Relaxed crystal structures

K2NiN2H2 (C2/m), relaxed in r2SCAN+rVV10:
{"group": "I2/m", "cell": {"a": 4.022, "b": 4.341, "c": 12.569, "beta": 96.44}, "sites": [["Ni", "2a", 0, 0, 0], ["N", "4i", 0.0697, 0, 0.1376], ["H", "4i", 0.2599, 0, 0.1983], ["K", "4i", 0.9144, 0, 0.3628]]}

NiN2O2F4 (P-1), relaxed in r2SCAN+rVV10:
{"group": "P-1", "cell": {"a": 4.017, "b": 3.863, "c": 7.691, "alpha": 106.91, "beta": 104.34, "gamma": 94.91}, "sites": [["Ni", "1a", 0, 0, 0], ["F", "1d", 0.5, 0, 0], ["F", "1c", 0, 0.5, 0], ["F", "2i", 0.2268, 0.2021, 0.2807], ["N", "2i", 0.5713, 0.5643, 0.2445], ["O", "2i", 0.8073, 0.6442, 0.3633]]}

Ni2N3O3F7 (P1), relaxed in r2SCAN+rVV10:
{"group": "P1", "cell": {"a": 3.991, "b": 3.937, "c": 11.422, "alpha": 101.78, "beta": 101.03, "gamma": 92.72}, "sites": [["Ni", "1a", 0.0855, 0.105, 0.18], ["Ni", "1a", 0.8785, 0.8748, 0.809], ["F", "1a", -0.0011, 0.001, -0.0066], ["F", "1a", 0.5886, 0.1032, 0.1815], ["F", "1a", 0.0507, 0.6047, 0.1783], ["F", "1a", 0.3756, 0.872, 0.8051], ["F", "1a", 0.9238, 0.3783, 0.8151], ["F", "1a", 0.2586, 0.2398, 0.3601], ["F", "1a", 0.7109, 0.7377, 0.6293], ["N", "1a", 0.6003, 0.6105, 0.3316], ["N", "1a", 0.374, 0.3644, 0.6556], ["O", "1a", 0.822, 0.6695, 0.4067], ["O", "1a", 0.1493, 0.3109, 0.5816], ["N", "1a", 0.2919, 0.4994, 0.9974], ["O", "1a", 0.555, 0.4753, -0.0113]]}

Cu2NiN2F4 (P2/m), relaxed in r2SCAN+rVV10:
{"group": "P2/m", "cell": {"a": 4.577, "b": 3.012, "c": 7.952, "beta": 99.49}, "sites": [["Ni", "1a", 0, 0, 0], ["F", "2m", 0.2858, 0, 0.2224], ["F", "2n", 0.2195, 0.5, 0.9159], ["Cu", "2n", 0.5738, 0.5, 0.2961], ["N", "2n", 0.8862, 0.5, 0.4609]]}

AgNi2N4F5 (I4/mmm), relaxed in r2SCAN+rVV10:
{"group": "I4/mmm", "cell": {"a": 3.911, "c": 23.233}, "sites": [["F", "2a", 0, 0, 0], ["Ag", "2b", 0, 0, 0.5], ["Ni", "4e", 0, 0, 0.0836], ["F", "8g", 0, 0.5, 0.0807], ["N", "4e", 0, 0, 0.169], ["N", "4e", 0, 0, 0.2162]]}

NiN2O2F4 (C2/m), relaxed in r2SCAN+rVV10:
{"group": "C2/m", "cell": {"a": 12.92, "b": 4.082, "c": 3.925, "beta": 98.34}, "sites": [["Ni", "2a", 0, 0, 0], ["F", "2b", 0, 0.5, 0], ["F", "2c", 0, 0, 0.5], ["F", "4i", 0.1541, 0, 0.0524], ["N", "4i", 0.6669, 0, 0.838], ["O", "4i", 0.6496, 0, 0.5591]]}

Ni2N3O3F7 (Cm), relaxed in r2SCAN+rVV10:
{"group": "Cm", "cell": {"a": 21.005, "b": 4.065, "c": 3.924, "beta": 95.33}, "sites": [["Ni", "2a", 0.0962, 0, 0.0455], ["Ni", "2a", 0.904, 0, 0.9585], ["F", "2a", 0.0001, 0, 0.0181], ["F", "2a", 0.599, 0, 0.0447], ["F", "2a", 0.4023, 0, 0.9726], ["F", "2a", 0.0953, 0, 0.5448], ["F", "2a", 0.9049, 0, 0.461], ["F", "2a", 0.1908, 0, 0.0718], ["F", "2a", 0.8097, 0, 0.9341], ["N", "2a", 0.6993, 0, 0.8568], ["N", "2a", 0.3006, 0, 0.154], ["O", "2a", 0.6889, 0, 0.5805], ["O", "2a", 0.3109, 0, 0.4303], ["N", "2a", 0.5006, 0, 0.2912], ["O", "2a", 0.4991, 0, 0.5651]]}

NiN2O2F4 (C2/m), relaxed in r2SCAN+rVV10:
{"group": "C2/m", "cell": {"a": 11.168, "b": 3.036, "c": 6.857, "beta": 118.22}, "sites": [["Ni", "2a", 0, 0, 0], ["F", "4i", 0.9532, 0, 0.2412], ["F", "4i", 0.3703, 0, 0.8553], ["N", "4i", 0.3244, 0, 0.2533], ["O", "4i", 0.3473, 0, 0.4267]]}

NiN2O2F4 (Pnnm), relaxed in r2SCAN+rVV10:
{"group": "Pnnm", "cell": {"a": 6.82, "b": 9.86, "c": 3.039}, "sites": [["Ni", "2a", 0, 0, 0], ["F", "4g", 0.2753, 0.0557, 0], ["F", "4g", 0.5506, 0.6281, 0], ["N", "4g", 0.1002, 0.6793, 0], ["O", "4g", 0.9463, 0.6494, 0]]}

NiN2O2F4 (P21/c), relaxed in r2SCAN+rVV10:
{"group": "P2_1/c", "cell": {"a": 6.765, "b": 5.649, "c": 5.586, "beta": 107.1}, "sites": [["Ni", "2a", 0, 0, 0], ["F", "4e", 0.302, -0.0254, 0.0893], ["F", "4e", 1.0317, 0.2551, 0.7664], ["N", "4e", 0.3438, 0.1177, 0.7561], ["O", "4e", 0.2953, 0.9896, 0.605]]}
